Relaxed point defects in La2Te4O11 (C2/c)

Each is one defect in a periodic cell, named by the atoms that it adds and removes. Nearby atoms may have rearranged, and its site needn't be the most stable one. Unless it was free, the lattice is the bulk crystal's, which may come from another functional.

One interstitial La atom (La13O66Te24, charge +3), loosely relaxed in r2SCAN:
103
Lattice="-6.4319 7.977 -0.0331 -6.4319 -7.977 -0.0331 -4.4563 0 15.9453" pbc="T T T"
La -5.155 3.792 0.343
La -11.62 1.284 0.372
O -9.406 -3.079 0.506
O -7.629 4.591 0.534
O -7.57 -6.043 0.637
La -5.102 -1.321 0.571
O -2.924 -0.217 0.745
O -9.32 2.4 0.955
O -7.692 -0.815 1.124
O -6.476 7.387 1.463
O -6.651 -3.291 1.582
O -6.575 1.992 1.703
O -3.717 2.319 1.834
O -3.812 -2.978 1.932
Te -2.283 1.105 1.905
Te -8.688 3.988 1.93
Te -8.726 -2.197 1.95
O -10.194 -0.885 2.099
O -5.431 4.859 2.528
La -8.644 0.831 2.64
O -5.031 -0.15 2.725
O -11.703 2.289 2.662
Te -12.27 -1.395 3.009
Te -5.907 -4.012 3.193
Te -5.501 1.561 3.26
O -7.689 6.02 3.644
O -7.59 -4.622 3.904
O -7.077 0.987 4.229
Te -2.861 -1.281 4.674
Te -9.386 -3.951 4.804
O -9.837 0.193 5.046
Te -9.761 2.043 5.191
O -9.685 -5.684 5.311
O -9.666 5.019 5.319
Te -13.056 1.021 5.838
O -11.223 -3.13 5.855
Te -6.363 -1.399 5.901
O -11.46 2.403 5.945
O -4.755 -0.412 5.991
Te -6.433 3.855 6.006
O -8.355 7.529 6.101
O -8.53 -3.155 6.275
O -8.788 2.369 6.728
O -12.142 -0.223 6.871
O -5.79 -2.765 7.06
O -7.51 -0.53 7.102
O -5.786 2.455 7.062
O -7.521 -6.114 7.255
La -9.965 -1.286 7.268
O -7.396 4.798 7.298
La -3.618 1.248 7.462
La -10.042 4.303 7.651
La -7.312 -3.984 8.536
O -9.862 -4.635 8.645
La -13.644 -1.177 8.621
La -7.357 1.406 8.628
O -9.857 0.616 8.727
O -9.745 6.328 8.703
O -11.483 -2.345 8.841
O -11.553 2.887 8.904
O -5.206 0.309 9.04
O -8.711 -2.123 9.513
O -8.795 3.273 9.644
O -8.769 -7.355 9.666
Te -10.9 -3.762 9.933
O -5.856 -2.303 9.99
O -12.46 0.463 9.995
Te -10.897 1.503 10
O -6.082 3.2 9.981
Te -4.468 -1.043 10.108
O -7.608 -4.92 10.711
O -13.936 -2.322 10.67
O -7.588 0.259 10.717
Te -8.037 -1.471 11.151
Te -14.454 1.338 11.196
Te -7.937 3.935 11.187
O -9.784 -6.046 11.948
O -9.707 4.677 11.937
O -9.759 -0.864 11.951
Te -11.433 3.975 12.475
Te -11.505 -1.539 12.644
Te -5.054 1.164 12.598
O -12.074 -5.115 12.952
O -5.609 -2.363 13.072
O -12.037 0.177 13.065
O -13.513 -2.339 13.717
O -7.14 0.27 13.748
Te -8.67 1.362 13.714
Te -8.661 -3.824 13.826
Te -15.026 -1.213 13.781
O -13.635 2.967 13.798
O -10.838 3.167 14.085
O -10.807 -7.429 14.215
O -10.83 -2.153 14.295
O -8.002 2.754 14.778
La -12.251 -4.143 15.048
O -8.02 -2.5 14.984
O -14.379 0.103 14.996
La -12.292 1.399 14.996
O -9.725 5.891 15.019
O -9.766 -4.702 15.076
O -9.801 0.666 15.071
La -5.833 -1.332 15.192

O in place of one Te atom (La12O67Te23, charge +2), loosely relaxed in r2SCAN:
102
Lattice="-6.4319 7.977 -0.0331 -6.4319 -7.977 -0.0331 -4.4563 0 15.9453" pbc="T T T"
La -11.506 1.268 0.461
La -5.125 4.103 0.53
O -7.696 -6.051 0.636
La -5.118 -1.38 0.576
O -7.656 -0.661 0.692
O -7.675 4.695 0.683
O -9.362 -2.896 0.932
O -9.329 2.423 0.852
O -2.931 -0.281 1.001
O -6.447 2.217 1.495
O -6.596 -3.124 1.623
O -6.641 7.534 1.686
O -10.318 -0.445 1.916
O -3.894 -3.148 1.972
Te -8.729 -1.476 1.988
Te -2.142 1.047 2.045
Te -8.721 3.801 1.966
O -3.842 2.15 2.124
O -5.463 -5.61 2.501
O -5.407 -0.218 2.698
O -5.4 5.121 2.713
Te -5.547 1.58 3.011
Te -5.761 -3.921 3.127
Te -12.193 -1.128 3.203
O -8.003 1.279 3.686
O -7.542 -4.571 3.893
O -7.457 6.233 4.141
Te -9.159 -3.966 4.727
Te -2.725 -1.06 4.847
Te -9.22 1.334 5.03
O -10.579 2.549 4.987
O -9.771 5.234 5.195
O -9.676 -5.646 5.279
O -9.797 -0.375 5.277
Te -6.33 -1.496 5.916
O -11.32 -2.945 5.993
O -4.893 -0.3 5.974
Te -6.341 3.856 5.966
O -8.434 -3.283 6.335
O -12.625 1.187 6.462
O -8.414 2.057 6.527
O -8.565 7.469 6.514
O -5.681 -2.873 7.02
O -12.294 0.002 6.962
O -7.211 -6.211 7.093
O -5.71 2.508 7.114
O -7.485 -0.724 7.184
La -9.948 4.041 7.245
O -7.51 4.674 7.19
La -9.927 -1.555 7.419
La -3.648 1.273 7.452
La -7.236 -3.896 8.612
La -13.804 -1.375 8.617
O -9.881 0.562 8.622
La -7.277 1.306 8.639
O -9.781 -4.61 8.684
O -11.576 2.778 8.661
O -9.816 5.905 8.773
O -11.6 -2.481 8.91
O -5.168 0.095 8.942
O -8.805 -7.446 9.564
O -8.741 -2.149 9.6
O -8.799 3.124 9.574
O -12.48 0.371 9.829
Te -10.954 1.462 9.862
Te -10.92 -3.869 9.998
O -5.987 -2.388 10.042
O -5.968 2.958 10.022
Te -4.496 -1.249 10.073
O -7.539 -5.067 10.655
O -7.615 0.253 10.748
O -7.593 5.525 10.733
Te -14.537 1.236 11.135
Te -8.127 -1.439 11.241
Te -8.132 3.826 11.197
O -9.806 -6.078 11.871
O -9.858 -0.824 11.877
O -9.843 4.495 11.875
Te -11.594 -1.487 12.695
Te -5.142 1.241 12.691
Te -11.59 3.843 12.679
O -12.023 0.242 13.134
O -12.01 5.57 13.147
O -11.998 -5.025 13.175
Te -15.073 -1.141 13.791
O -13.524 3.085 13.821
Te -8.655 -3.814 13.869
O -13.549 -2.264 13.857
O -7.08 0.447 13.886
Te -8.645 1.521 13.901
O -10.78 -7.459 14.204
O -10.808 -2.158 14.27
O -10.791 3.184 14.254
O -8.01 -2.418 14.942
O -14.398 0.242 14.853
O -8.026 2.889 15.026
O -9.711 0.627 15.147
O -9.742 6.078 15.147
O -9.719 -4.642 15.163
La -12.269 -3.971 15.32
La -5.86 -1.289 15.279
La -12.232 1.345 15.271

O in place of one Te atom (La12O67Te23, charge +1, atomic moments summing to 0.9 μB), loosely relaxed in r2SCAN:
102
Lattice="-6.4319 7.977 -0.0331 -6.4319 -7.977 -0.0331 -4.4563 0 15.9453" pbc="T T T"
La -11.5 1.263 0.46
La -5.122 4.099 0.528
O -7.706 -6.056 0.626
La -5.113 -1.395 0.577
O -7.651 -0.668 0.684
O -7.673 4.692 0.683
O -9.365 -2.896 0.94
O -9.328 2.417 0.868
O -2.931 -0.289 1.014
O -6.45 2.22 1.497
O -6.605 -3.127 1.628
O -6.646 7.533 1.686
O -10.307 -0.431 1.914
O -3.893 -3.148 1.967
Te -8.73 -1.467 1.987
Te -2.146 1.053 2.044
Te -8.723 3.807 1.971
O -3.848 2.149 2.109
O -5.51 -5.622 2.492
O -5.413 -0.215 2.691
O -5.409 5.118 2.712
Te -5.55 1.582 3.012
Te -5.792 -3.939 3.136
Te -12.231 -1.141 3.216
O -7.977 1.266 3.703
O -7.569 -4.562 3.901
O -7.493 6.204 4.101
Te -9.197 -3.923 4.715
Te -2.772 -1.083 4.823
O -10.574 2.545 4.937
Te -9.224 1.329 5.02
O -9.768 -5.599 5.224
O -9.794 -0.385 5.247
O -9.815 5.205 5.15
Te -6.352 -1.491 5.897
O -4.916 -0.292 5.931
O -11.324 -2.94 5.978
Te -6.341 3.855 5.965
O -8.472 -3.269 6.332
O -8.445 2.055 6.531
O -8.619 7.413 6.484
O -12.731 1.249 6.56
O -5.696 -2.86 7.006
O -12.307 0.028 6.978
O -5.715 2.514 7.12
O -7.499 -0.697 7.155
La -9.952 4.057 7.241
O -7.515 4.683 7.176
O -7.366 -6.245 7.309
La -9.958 -1.501 7.417
La -3.609 1.281 7.401
La -7.237 -3.972 8.557
La -13.792 -1.317 8.574
La -7.271 1.31 8.634
O -9.792 -4.645 8.69
O -9.855 0.556 8.681
O -11.522 2.806 8.682
O -9.821 5.904 8.772
O -11.597 -2.485 8.901
O -5.147 0.112 8.902
O -8.821 -7.486 9.618
O -8.736 -2.179 9.565
O -8.764 3.136 9.576
O -12.485 0.395 9.906
Te -10.941 1.48 9.895
Te -10.91 -3.866 9.993
O -6.008 -2.365 10.017
O -5.965 2.965 10.043
Te -4.505 -1.23 10.053
O -7.531 -5.075 10.65
O -7.551 0.2 10.733
O -7.576 5.549 10.71
Te -14.484 1.217 11.145
Te -8.067 -1.499 11.197
Te -8.095 3.849 11.189
O -9.767 -6.076 11.912
O -9.799 -0.855 11.884
O -9.819 4.503 11.887
Te -11.533 -1.471 12.681
Te -5.086 1.256 12.686
Te -11.56 3.854 12.681
O -11.959 0.255 13.143
O -11.972 -5.02 13.18
O -11.989 5.579 13.15
Te -15.062 -1.152 13.796
O -13.517 3.076 13.831
Te -8.647 -3.824 13.869
O -13.553 -2.28 13.863
O -7.08 0.426 13.909
Te -8.632 1.501 13.905
O -10.765 -7.456 14.215
O -10.793 -2.16 14.27
O -10.778 3.195 14.264
O -14.382 0.238 14.848
O -8 -2.423 14.941
O -8.02 2.886 15.021
O -9.714 -4.642 15.172
O -9.705 0.627 15.164
O -9.737 6.085 15.161
La -12.268 -3.964 15.316
La -5.857 -1.284 15.282
La -12.224 1.352 15.279

La in place of one O atom (La13O65Te24, charge +4, atomic moments summing to 0.7 μB), loosely relaxed in r2SCAN:
102
Lattice="-6.4319 7.977 -0.0331 -6.4319 -7.977 -0.0331 -4.4563 0 15.9453" pbc="T T T"
La -11.432 0.938 0.158
La -5.153 -1.323 0.263
La -5.085 3.969 0.418
O -7.694 4.413 0.469
O -7.592 -0.715 0.631
O -2.919 -0.135 0.616
O -9.27 -2.978 0.884
O -7.667 -5.804 1.086
O -9.648 2.461 1.186
O -6.766 2.216 1.665
O -6.081 -3.144 1.919
Te -8.639 -1.559 1.943
O -10.198 -0.494 1.887
O -4.054 2.247 1.886
Te -2.574 1.092 1.962
Te -8.478 3.695 1.976
O -3.434 -2.657 2.119
O -12.761 0.124 2.224
O -5.708 5.211 2.371
O -5.253 -0.186 2.52
La -6.156 -5.412 3.004
Te -5.846 1.46 3.188
Te -4.888 -2.644 3.36
Te -12.027 -1.246 3.353
O -7.495 0.701 3.955
O -7.675 -4.648 4.235
O -7.331 6.296 4.262
Te -9.238 1.356 4.713
Te -9.361 -3.886 4.85
Te -2.633 -1.028 4.903
O -9.675 5.186 5.077
O -9.687 -0.338 5.227
O -3.576 2.414 5.309
O -11.466 2.213 5.416
O -11.335 -3.012 5.907
O -4.871 -0.368 5.902
Te -6.415 -1.467 5.981
Te -12.943 1.099 5.964
Te -6.405 3.816 5.965
O -8.621 2.131 6.295
O -8.614 -3.202 6.434
O -8.532 7.468 6.566
O -5.708 -2.878 7
O -12.129 -0.127 7.093
O -7.524 -5.937 7.232
O -5.807 2.499 7.152
O -7.546 4.698 7.162
O -7.486 -0.692 7.3
La -10 4.01 7.339
La -10.012 -1.368 7.418
La -3.646 1.347 7.47
La -7.316 -3.954 8.586
La -13.733 -1.337 8.628
La -7.331 1.319 8.627
O -9.812 0.634 8.75
O -9.84 5.932 8.744
O -9.849 -4.674 8.796
O -11.561 2.816 8.751
O -11.586 -2.478 8.922
O -5.151 0.174 8.945
O -8.773 3.185 9.577
O -8.782 -7.492 9.65
O -8.803 -2.174 9.651
O -6.047 -2.298 10.029
Te -4.498 -1.199 10.043
O -12.462 0.39 10.016
Te -10.933 1.513 9.954
Te -10.929 -3.819 10.052
O -6.06 3.057 10.09
O -7.519 -5.085 10.718
O -7.519 0.215 10.731
O -7.527 5.547 10.762
Te -7.971 -1.501 11.202
Te -14.394 1.174 11.164
Te -7.954 3.804 11.16
O -9.723 -6.14 12.042
O -9.715 -0.769 12.007
O -9.741 4.53 11.955
Te -11.438 -1.425 12.577
Te -5.042 1.166 12.606
Te -11.43 3.82 12.551
O -12.043 5.5 13.015
O -12.059 -5.14 13.071
O -11.988 0.243 13.127
Te -15.107 -1.363 13.662
O -7.21 0.215 13.748
Te -8.639 1.43 13.75
Te -8.732 -4.029 13.829
O -13.698 -2.553 13.788
O -13.666 2.843 13.899
O -10.856 -2.2 14.209
O -10.784 3.178 14.204
O -4.471 0.477 14.285
O -14.356 0.031 14.73
O -8.079 -2.616 14.912
O -9.815 0.669 15.026
O -7.95 2.696 14.966
La -12.306 -4.073 15.142
La -5.952 -1.474 15.079
O -9.795 6.068 15.134
O -9.821 -4.816 15.166
La -12.265 1.348 15.171
